Relaxed structures: In0.5625Al0.4375As/Al0.625Ga0.375As0.4375Sb0.5625 on InAs(110)

Each layer is strained to the substrate's lattice, and an alloy is one quasirandom cell.

Bulk Al0.625Ga0.375As0.4375Sb0.5625, strained in its (110) plane (10 Al, 7 As, 6 Ga and 9 Sb atoms), relaxed in r2SCAN+rVV10:
32
Lattice="8.6069 0 0 0 12.172 0 0 0 8.2846" pbc="T T T"
Al 4.296 6.092 1.047
Sb 2.118 4.554 1.102
Sb 6.481 4.562 1.077
Ga 8.604 6.19 1.147
Sb 2.138 10.68 1.074
As 6.473 10.685 1.095
Al 8.49 12.165 1.148
Al 4.424 12.15 1.161
As 4.34 1.474 3.147
As 8.574 1.473 3.145
Al 2.149 2.806 3.122
Sb 4.328 7.682 3.138
As 8.57 7.675 3.147
Al 6.553 9.199 3.123
Al 6.461 2.922 3.209
Ga 2.055 9.091 3.207
Sb 2.138 4.559 5.126
As 6.474 4.557 5.105
Ga 4.411 5.999 5.147
Ga 8.506 6.083 5.075
As 2.132 10.681 5.116
As 6.475 10.691 5.129
Al 4.309 12.055 5.066
Ga 8.606 12.084 5.094
Al 6.473 3.123 7.117
Ga 2.145 9.211 7.126
Sb 4.342 1.481 7.224
Sb 8.568 1.479 7.224
Sb 4.335 7.68 7.203
Sb 8.576 7.678 7.219
Al 6.462 9.334 7.243
Al 2.135 3 7.251

A superlattice of the two layers (34 Al, 46 As, 12 Ga, 18 In and 18 Sb atoms), relaxed in r2SCAN:
128
Lattice="8.6069 0 0 0 12.172 0 0 0 32.9274" pbc="T T T"
As 2.161 10.57 0.924
As 2.255 4.557 1.011
In 8.584 5.983 1.022
As 6.445 10.533 0.952
In 4.326 12.102 1.049
As 6.347 4.471 1.067
Al 4.321 5.969 1.116
In 8.582 12.085 1.06
As 8.5 1.592 3.097
In 2.201 2.968 3.133
Al 6.408 2.974 3.092
As 0.007 7.549 3.124
In 2.213 9.013 3.054
In 6.4 8.996 3.108
As 4.417 1.453 3.202
As 4.302 7.345 3.167
As 6.351 4.421 5.133
As 2.263 10.729 5.088
Al 4.337 5.94 5.211
In 8.571 5.937 5.19
As 6.336 10.608 5.243
Al 4.335 12.146 5.189
In 8.568 12.143 5.184
As 2.252 4.539 5.264
As 4.305 1.56 7.113
In 2.202 9.023 7.125
As 0.002 1.699 7.198
Al 2.199 2.996 7.181
Al 6.412 2.982 7.164
As 4.421 7.456 7.195
As 8.497 7.65 7.188
Al 6.41 9.029 7.171
As 2.26 4.523 9.123
As 6.443 10.51 9.147
As 6.342 4.41 9.212
Al 4.336 5.941 9.191
In 8.572 5.952 9.224
As 2.153 10.627 9.21
In 4.335 12.124 9.226
In 8.566 12.143 9.214
As 8.499 1.599 11.299
In 2.203 2.986 11.283
Al 6.409 2.98 11.267
As 4.306 7.325 11.26
As 0.012 7.521 11.346
In 2.214 9.007 11.28
In 6.408 8.99 11.318
As 4.421 1.46 11.402
As 6.352 4.428 13.287
Al 4.343 5.957 13.335
As 2.269 10.731 13.289
As 2.258 4.529 13.434
In 8.569 5.943 13.447
As 6.347 10.615 13.436
Al 4.342 12.142 13.393
In 8.577 12.122 13.367
Al 2.177 2.935 15.317
Al 6.433 2.946 15.272
As 4.434 7.561 15.261
In 2.19 9.058 15.334
As 4.324 1.505 15.374
As 8.59 1.619 15.424
Al 6.429 9.141 15.426
As 8.491 7.679 15.456
Al 4.316 6.147 17.278
Al 4.427 0.084 17.43
Al 8.485 0.123 17.407
Sb 2.127 4.606 17.386
Sb 6.465 4.571 17.407
As 6.471 10.744 17.401
Ga 8.576 6.23 17.458
Sb 2.136 10.815 17.513
Al 2.147 2.879 19.436
Sb 4.328 7.745 19.396
Al 6.55 9.286 19.449
As 4.345 1.542 19.453
As 8.564 1.539 19.459
As 8.56 7.734 19.461
Al 6.457 2.989 19.565
Ga 2.049 9.16 19.578
Sb 2.138 4.629 21.444
Ga 4.41 6.076 21.436
Ga 8.503 6.151 21.392
Al 4.307 12.121 21.374
Ga -0.001 12.151 21.412
As 6.471 4.63 21.451
As 2.133 10.741 21.483
As 6.471 10.759 21.458
Sb 4.339 1.55 23.528
Sb 8.568 1.554 23.539
Al 6.467 3.193 23.463
Sb 4.336 7.737 23.52
Sb 8.574 7.743 23.531
Ga 2.148 9.272 23.484
Al 2.139 3.075 23.575
Al 6.458 9.394 23.56
Al 4.424 0.045 25.744
Al 8.489 0.057 25.739
Sb 2.121 4.617 25.723
Sb 6.478 4.623 25.72
Al 4.298 6.162 25.67
Ga 8.602 6.248 25.731
Sb 2.139 10.747 25.704
As 6.47 10.752 25.684
As 4.341 1.533 27.727
As 8.57 1.529 27.736
Al 2.147 2.857 27.742
As 8.565 7.743 27.715
Al 6.552 9.273 27.711
Sb 4.332 7.747 27.777
Ga 2.054 9.155 27.833
Al 6.458 2.981 27.857
Ga 8.507 6.134 29.615
Al 4.305 12.115 29.637
Sb 2.131 4.618 29.743
As 6.47 10.754 29.723
Ga 0.004 12.165 29.702
As 6.477 4.61 29.776
Ga 4.406 6.039 29.779
As 2.138 10.733 29.759
Sb 4.319 1.602 31.73
Sb 8.586 7.716 31.726
Sb 8.59 1.63 31.789
Al 6.442 3.218 31.846
Ga 2.172 9.233 31.767
Al 6.438 9.286 31.76
Al 2.165 3.144 31.934
Sb 4.33 7.63 31.906
